Relaxed surfaces of NdReBr (R-3m)

Miller indices refer to the conventional cell with roughly a = 4.2 Å, c = 35.5 Å. A slab's termination, or an adsorbate's site, needn't be the most stable one. Unless it was free, the lattice is the bulk crystal's, which may come from another functional.

A (0001) slab (2 Br, 2 Nd and 2 Re atoms), relaxed in RPBE:
6
Lattice="4.1404 0 0 -2.0702 3.5857 0 0 0 23.8538" pbc="T T F"
Br 0 0 7.672
Nd 0 2.39 9.624
Re 2.07 1.195 11.732
Re 0 0 12.122
Nd 0 2.39 14.229
Br 2.07 1.195 16.182

A (0001) slab with O added as an adsorbate (6 Br, 6 Nd, 1 O and 6 Re atoms), relaxed in RPBE with the first 12 atoms held:
19
Lattice="0 7.1714 0 -6.2107 3.5857 0 0 0 23.8538" pbc="T T F"
Br 0 0 6.422
Br -2.07 3.586 6.422
Br -4.14 7.171 6.422
Nd -4.14 2.39 8.374
Nd 0 2.39 8.374
Nd -2.07 5.976 8.374
Re -2.07 1.195 10.482
Re -4.14 4.781 10.482
Re 0 4.781 10.482
Re 0 0 10.872
Re -2.07 3.586 10.872
Re -4.14 7.171 10.872
O -4.14 7.173 12.92
Nd -6.172 5.999 13.093
Nd -2.109 5.999 13.093
Nd -4.14 9.519 13.093
Br -1.944 1.27 15.04
Br -4.14 4.636 15.04
Br -0.127 4.855 15.04

A (0001) slab with CO added as an adsorbate (6 Br, 1 C, 6 Nd, 1 O and 6 Re atoms), relaxed in RPBE with the first 12 atoms held:
20
Lattice="0 7.1714 0 -6.2107 3.5857 0 0 0 23.8538" pbc="T T F"
Br 0 0 6.422
Br -2.07 3.586 6.422
Br -4.14 7.171 6.422
Nd -4.14 2.39 8.374
Nd 0 2.39 8.374
Nd -2.07 5.976 8.374
Re -2.07 1.195 10.482
Re -4.14 4.781 10.482
Re 0 4.781 10.482
Re 0 0 10.872
Re -2.07 3.586 10.872
Re -4.14 7.171 10.872
Nd -4.141 2.391 12.975
Nd 0.001 2.39 12.975
Nd -2.07 5.976 12.974
Br -2.071 1.196 14.93
Br -4.138 4.783 14.927
Br 0 4.78 14.928
C -0.254 0.218 18.856
O -1.034 7.515 19.677

A (0001) slab with C added as an adsorbate (6 Br, 1 C, 6 Nd and 6 Re atoms), relaxed in RPBE with the first 12 atoms held:
19
Lattice="0 7.1714 0 -6.2107 3.5857 0 0 0 23.8538" pbc="T T F"
Br 0 0 6.422
Br -2.07 3.586 6.422
Br -4.14 7.171 6.422
Nd -4.14 2.39 8.374
Nd 0 2.39 8.374
Nd -2.07 5.976 8.374
Re -2.07 1.195 10.482
Re -4.14 4.781 10.482
Re 0 4.781 10.482
Re 0 0 10.872
Re -2.07 3.586 10.872
Re -4.14 7.171 10.872
C 0 0 12.76
Nd -4.119 2.378 13.186
Nd -0.001 2.415 13.186
Nd -2.092 5.964 13.186
Br -2.151 1.242 15.145
Br 0 4.687 15.145
Br -4.059 4.828 15.145

A (0001) slab with N added as an adsorbate (6 Br, 1 N, 6 Nd and 6 Re atoms), relaxed in RPBE with the first 12 atoms held:
19
Lattice="0 7.1714 0 -6.2107 3.5857 0 0 0 23.8538" pbc="T T F"
Br 0 0 6.422
Br -2.07 3.586 6.422
Br -4.14 7.171 6.422
Nd -4.14 2.39 8.374
Nd 0 2.39 8.374
Nd -2.07 5.976 8.374
Re -2.07 1.195 10.482
Re -4.14 4.781 10.482
Re 0 4.781 10.482
Re 0 0 10.872
Re -2.07 3.586 10.872
Re -4.14 7.171 10.872
N -4.14 7.172 12.855
Nd -6.14 6.018 13.172
Nd -2.141 6.018 13.172
Nd -4.14 9.48 13.172
Br -1.944 1.269 15.117
Br -4.14 4.635 15.117
Br -0.127 4.855 15.117

A (0001) slab with N added as an adsorbate (6 Br, 1 N, 6 Nd and 6 Re atoms), relaxed in RPBE with the first 12 atoms held:
19
Lattice="0 7.1714 0 -6.2107 3.5857 0 0 0 23.8538" pbc="T T F"
Br 0 0 6.422
Br -2.07 3.586 6.422
Br -4.14 7.171 6.422
Nd -4.14 2.39 8.374
Nd 0 2.39 8.374
Nd -2.07 5.976 8.374
Re -2.07 1.195 10.482
Re -4.14 4.781 10.482
Re 0 4.781 10.482
Re 0 0 10.872
Re -2.07 3.586 10.872
Re -4.14 7.171 10.872
N -3.151 4.21 12.309
Nd -6.155 5.944 12.995
Nd -2.101 6.112 13.145
Nd -4.274 9.521 13.145
Br -2.126 1.34 15.029
Br -0.153 4.757 15.029
Br -4.37 4.914 15.154
